Relaxed crystal structures

ThUCu4Si4 (P4/mmm), relaxed in r2SCAN:
{"group": "P4/mmm", "cell": {"a": 4.061, "c": 9.857}, "sites": [["Th", "1a", 0, 0, 0], ["U", "1d", 0.5, 0.5, 0.5], ["Cu", "4i", 0, 0.5, 0.2505], ["Si", "2g", 0, 0, 0.38], ["Si", "2h", 0.5, 0.5, 0.1227]]}
